Relaxed structures: P63/mmc BN(0001) on P-3m1 CaMg2Sb2(10-11)

14 cells of BN(0001) on 2 of CaMg2Sb2(10-11), with [01-10] along [2-1-1-3]; the film is strained by +3.7% and +1.0% in the plane and +0.5% along its normal. The learned potential PET-MAD placed the film on the substrate, for up to three pairs of terminations. DFT then relaxed up to 6 Å on each side of the interface, with the rest of the substrate held and the rest of the film rigid, and the same atoms of each slab alone.

The interface (84 B, 14 Ca, 28 Mg, 84 N and 28 Sb atoms), relaxed in r2SCAN+rVV10:
238
Lattice="2.3259 8.547 0 -9.3036 0 0 0 0 56" pbc="T T F"
Mg -4.653 2.035 6.684
Mg -0.001 2.035 6.684
Sb -6.979 3.494 7.05
Sb -2.327 3.494 7.05
Ca -4.653 5.756 7.526
Ca -0.001 5.756 7.526
Sb -6.979 7.971 7.62
Sb -2.327 7.971 7.62
Mg -6.979 0.816 8.492
Mg -2.327 0.816 8.492
Mg -6.976 3.855 9.889
Mg -2.324 3.855 9.889
Sb -4.652 5.334 10.664
Sb 0 5.334 10.664
Ca -6.977 7.624 10.928
Ca -2.325 7.624 10.928
Sb -6.978 1.319 11.276
Sb -2.326 1.319 11.276
Mg -4.652 2.77 12.023
Mg 0 2.77 12.023
Mg -4.652 5.781 13.46
Mg 0 5.781 13.46
Sb -6.978 7.232 14.207
Sb -2.326 7.232 14.207
Ca -6.978 0.952 14.518
Ca -2.326 0.952 14.518
Sb -4.652 3.218 14.829
Sb 0 3.218 14.829
Mg -6.978 4.669 15.576
Mg -2.326 4.669 15.576
Mg -6.978 7.68 17.013
Mg -2.326 7.68 17.013
Sb -6.978 0.584 17.76
Sb -2.326 0.584 17.76
Ca -4.652 2.85 18.071
Ca 0 2.85 18.071
Sb -6.978 5.117 18.382
Sb -2.326 5.117 18.382
Mg -4.652 6.568 19.13
Mg 0 6.568 19.13
Mg -6.978 1.032 20.566
Mg -2.326 1.032 20.566
Sb -4.652 2.482 21.313
Sb 0 2.482 21.313
Ca -6.978 4.749 21.624
Ca -2.326 4.749 21.624
Sb -4.652 7.016 21.935
Sb 0 7.016 21.935
Mg -6.978 8.467 22.683
Mg -2.326 8.467 22.683
Mg -4.652 2.93 24.119
Mg 0 2.93 24.119
Sb -6.977 4.384 24.855
Sb -2.329 4.384 24.86
Ca -4.653 6.624 25.218
Ca 0 6.62 25.218
Sb -4.65 0.357 25.471
Sb 0.001 0.362 25.476
Mg -6.973 1.835 26.23
Mg -2.329 1.835 26.237
Mg -6.961 4.876 27.663
Mg -2.347 4.878 27.671
Sb -4.657 6.28 28.592
Sb 0.001 6.271 28.559
Ca -6.981 8.489 28.596
Ca -2.323 8.486 28.588
Sb -6.964 2.188 29.051
Sb -2.341 2.201 29.06
Mg 0.005 3.636 29.461
Mg -4.665 3.673 29.61
N -4.87 3.721 32.501
N -8.529 0.058 32.58
B -7.091 0.467 32.598
N -1.717 0.67 32.616
B -0.285 1.075 32.604
N -4.207 1.28 32.608
B -2.77 1.69 32.613
N -6.697 1.888 32.647
B -5.269 2.288 32.597
N 0.113 2.501 32.605
B -7.75 2.905 32.608
B -0.948 3.519 32.636
B -3.425 4.134 32.591
N -7.362 4.331 32.586
B -5.934 4.748 32.568
N -0.551 4.941 32.597
B 0.886 5.353 32.588
N -3.044 5.555 32.582
B -1.609 5.963 32.583
N -5.537 6.163 32.593
B -4.104 6.572 32.571
N 1.274 6.774 32.596
B -6.595 7.179 32.587
N -1.216 7.385 32.59
B 0.22 7.794 32.593
N -3.709 7.995 32.585
B -2.274 8.401 32.601
N -2.38 3.114 32.657
B -8.567 0.057 35.867
N -7.132 0.465 35.866
B -1.757 0.666 35.867
N -0.321 1.076 35.868
B -4.25 1.278 35.866
N -2.815 1.684 35.869
B -6.741 1.888 35.864
N -5.307 2.296 35.866
B 0.071 2.5 35.867
N -7.798 2.907 35.868
B -2.422 3.108 35.864
N -0.988 3.517 35.867
B -4.915 3.719 35.865
N -3.48 4.126 35.864
B -7.405 4.33 35.866
N -5.97 4.739 35.863
B -0.594 4.941 35.866
N 0.841 5.348 35.865
B -3.087 5.549 35.863
N -1.652 5.959 35.865
B -5.578 6.162 35.864
N -4.143 6.567 35.864
B 1.234 6.772 35.864
N -6.634 7.181 35.865
B -1.261 7.383 35.864
N 0.175 7.789 35.866
B -3.752 7.991 35.865
N -2.318 8.402 35.864
N -8.532 0.044 39.119
B -7.097 0.452 39.118
N -1.721 0.655 39.119
B -0.285 1.063 39.118
N -4.213 1.265 39.119
B -2.777 1.673 39.118
N -6.705 1.876 39.119
B -5.269 2.284 39.118
N 0.107 2.486 39.119
B -7.762 2.894 39.118
N -2.385 3.097 39.119
B -0.95 3.505 39.118
N -4.877 3.707 39.119
B -3.442 4.115 39.118
N -7.369 4.318 39.119
B -5.934 4.726 39.118
N -0.558 4.928 39.119
B 0.878 5.336 39.118
N -3.05 5.539 39.119
B -1.614 5.947 39.118
N -5.542 6.149 39.119
B -4.106 6.557 39.118
N 1.27 6.76 39.119
B -6.598 7.168 39.118
N -1.222 7.37 39.119
B 0.213 7.778 39.118
N -3.714 7.981 39.119
B -2.279 8.389 39.118
B -8.535 0.045 42.369
N -7.099 0.453 42.369
B -1.723 0.656 42.369
N -0.288 1.063 42.369
B -4.215 1.266 42.369
N -2.78 1.674 42.369
B -6.707 1.877 42.369
N -5.272 2.284 42.369
B 0.104 2.487 42.369
N -7.764 2.895 42.369
B -2.388 3.098 42.369
N -0.952 3.505 42.369
B -4.88 3.708 42.369
N -3.444 4.116 42.369
B -7.372 4.319 42.369
N -5.936 4.726 42.369
B -0.56 4.929 42.369
N 0.875 5.337 42.369
B -3.052 5.54 42.369
N -1.617 5.947 42.369
B -5.544 6.15 42.369
N -4.109 6.558 42.369
B 1.267 6.761 42.369
N -6.601 7.168 42.369
B -1.225 7.371 42.369
N 0.211 7.779 42.369
B -3.717 7.982 42.369
N -2.281 8.389 42.369
N -8.524 0.046 45.768
B -7.09 0.455 45.767
N -1.713 0.657 45.768
B -0.279 1.065 45.767
N -4.205 1.267 45.768
B -2.771 1.676 45.767
N -6.697 1.878 45.768
B -5.263 2.286 45.767
N 0.115 2.488 45.768
B -7.755 2.897 45.767
N -2.377 3.099 45.768
B -0.943 3.507 45.767
N -4.869 3.709 45.768
B -3.435 4.118 45.767
N -7.362 4.32 45.768
B -5.927 4.728 45.767
N -0.55 4.93 45.768
B 0.884 5.339 45.767
N -3.042 5.541 45.768
B -1.608 5.949 45.767
N -5.534 6.151 45.768
B -4.1 6.56 45.767
N 1.278 6.762 45.768
B -6.592 7.17 45.767
N -1.215 7.372 45.768
B 0.22 7.78 45.767
N -3.706 7.982 45.768
B -2.272 8.391 45.767
B -8.559 0.051 49.141
N -7.123 0.459 49.142
B -1.747 0.662 49.141
N -0.311 1.07 49.142
B -4.239 1.272 49.141
N -2.803 1.68 49.142
B -6.731 1.883 49.141
N -5.295 2.291 49.142
B 0.081 2.493 49.141
N -7.787 2.901 49.142
B -2.411 3.104 49.141
N -0.976 3.512 49.142
B -4.904 3.714 49.141
N -3.468 4.122 49.142
B -7.395 4.325 49.141
N -5.96 4.733 49.142
B -0.584 4.935 49.141
N 0.852 5.343 49.142
B -3.076 5.546 49.141
N -1.64 5.954 49.142
B -5.568 6.156 49.141
N -4.132 6.564 49.142
B 1.243 6.767 49.141
N -6.624 7.175 49.142
B -1.248 7.377 49.141
N 0.187 7.785 49.142
B -3.74 7.988 49.141
N -2.305 8.396 49.142

The strained slab of P63/mmc BN(0001) alone (84 B and 84 N atoms), relaxed in r2SCAN+rVV10:
168
Lattice="2.3259 8.547 0 -9.3036 0 0 0 0 30.24" pbc="T T F"
N -8.544 0.013 6.72
B -7.108 0.42 6.72
N -1.732 0.623 6.72
B -0.296 1.031 6.72
N -4.224 1.234 6.72
B -2.788 1.641 6.72
N -6.716 1.844 6.72
B -5.28 2.252 6.72
N 0.096 2.455 6.72
B -7.772 2.862 6.72
N -2.397 3.065 6.72
B -0.961 3.473 6.72
N -4.889 3.675 6.72
B -3.453 4.083 6.72
N -7.381 4.286 6.72
B -5.945 4.694 6.72
N -0.569 4.896 6.72
B 0.867 5.304 6.72
N -3.061 5.507 6.72
B -1.625 5.915 6.72
N -5.553 6.117 6.72
B -4.117 6.525 6.72
N 1.258 6.728 6.72
B -6.609 7.136 6.72
N -1.234 7.339 6.72
B 0.202 7.746 6.72
N -3.726 7.949 6.72
B -2.29 8.357 6.72
B -8.584 0.02 10.1
N -7.15 0.429 10.1
B -1.773 0.631 10.1
N -0.338 1.04 10.1
B -4.265 1.242 10.1
N -2.831 1.65 10.1
B -6.757 1.852 10.1
N -5.323 2.261 10.1
B 0.055 2.462 10.1
N -7.815 2.871 10.1
B -2.437 3.073 10.1
N -1.003 3.482 10.1
B -4.929 3.683 10.1
N -3.495 4.092 10.1
B -7.421 4.294 10.1
N -5.987 4.702 10.1
B -0.61 4.904 10.1
N 0.825 5.313 10.1
B -3.102 5.515 10.1
N -1.668 5.923 10.1
B -5.594 6.125 10.1
N -4.159 6.534 10.1
B 1.218 6.736 10.1
N -6.651 7.144 10.1
B -1.274 7.346 10.1
N 0.16 7.755 10.1
B -3.767 7.957 10.1
N -2.332 8.366 10.1
N -8.572 0.021 13.497
B -7.137 0.429 13.496
N -1.76 0.631 13.497
B -0.325 1.039 13.496
N -4.252 1.242 13.497
B -2.817 1.65 13.496
N -6.744 1.852 13.497
B -5.309 2.26 13.496
N 0.067 2.463 13.497
B -7.801 2.871 13.496
N -2.425 3.073 13.497
B -0.99 3.481 13.496
N -4.917 3.684 13.497
B -3.482 4.092 13.496
N -7.409 4.294 13.497
B -5.974 4.702 13.496
N -0.597 4.905 13.497
B 0.838 5.313 13.496
N -3.089 5.515 13.497
B -1.654 5.923 13.496
N -5.581 6.126 13.497
B -4.146 6.534 13.496
N 1.23 6.736 13.497
B -6.638 7.144 13.496
N -1.262 7.347 13.497
B 0.173 7.755 13.496
N -3.754 7.957 13.497
B -2.319 8.365 13.496
B -8.575 0.022 16.747
N -7.139 0.429 16.747
B -1.763 0.632 16.747
N -0.328 1.04 16.747
B -4.255 1.243 16.747
N -2.82 1.65 16.747
B -6.747 1.853 16.747
N -5.312 2.261 16.747
B 0.065 2.464 16.747
N -7.804 2.871 16.747
B -2.428 3.074 16.747
N -0.992 3.482 16.747
B -4.92 3.685 16.747
N -3.484 4.092 16.747
B -7.412 4.295 16.747
N -5.976 4.703 16.747
B -0.6 4.906 16.747
N 0.835 5.313 16.747
B -3.092 5.516 16.747
N -1.657 5.924 16.747
B -5.584 6.127 16.747
N -4.149 6.534 16.747
B 1.228 6.737 16.747
N -6.641 7.145 16.747
B -1.264 7.348 16.747
N 0.171 7.755 16.747
B -3.757 7.958 16.747
N -2.321 8.366 16.747
N -8.564 0.023 20.146
B -7.13 0.431 20.146
N -1.753 0.633 20.146
B -0.318 1.042 20.146
N -4.245 1.244 20.146
B -2.81 1.652 20.146
N -6.737 1.854 20.146
B -5.302 2.263 20.146
N 0.075 2.465 20.146
B -7.794 2.873 20.146
N -2.417 3.075 20.146
B -0.983 3.484 20.146
N -4.909 3.686 20.146
B -3.475 4.094 20.146
N -7.401 4.296 20.146
B -5.967 4.705 20.146
N -0.59 4.907 20.146
B 0.845 5.315 20.146
N -3.082 5.517 20.146
B -1.647 5.926 20.146
N -5.574 6.128 20.146
B -4.139 6.536 20.146
N 1.238 6.738 20.146
B -6.631 7.146 20.146
N -1.254 7.348 20.146
B 0.18 7.757 20.146
N -3.746 7.959 20.146
B -2.312 8.367 20.146
B -8.598 0.028 23.519
N -7.162 0.436 23.52
B -1.787 0.638 23.519
N -0.351 1.046 23.52
B -4.279 1.249 23.519
N -2.843 1.657 23.52
B -6.771 1.859 23.519
N -5.335 2.267 23.52
B 0.041 2.47 23.519
N -7.827 2.878 23.52
B -2.451 3.08 23.519
N -1.015 3.488 23.52
B -4.943 3.691 23.519
N -3.507 4.099 23.52
B -7.435 4.301 23.519
N -6 4.709 23.52
B -0.624 4.912 23.519
N 0.812 5.32 23.52
B -3.116 5.522 23.519
N -1.68 5.93 23.52
B -5.608 6.133 23.519
N -4.172 6.541 23.52
B 1.204 6.743 23.519
N -6.664 7.151 23.52
B -1.288 7.354 23.519
N 0.148 7.762 23.52
B -3.78 7.964 23.519
N -2.345 8.372 23.52
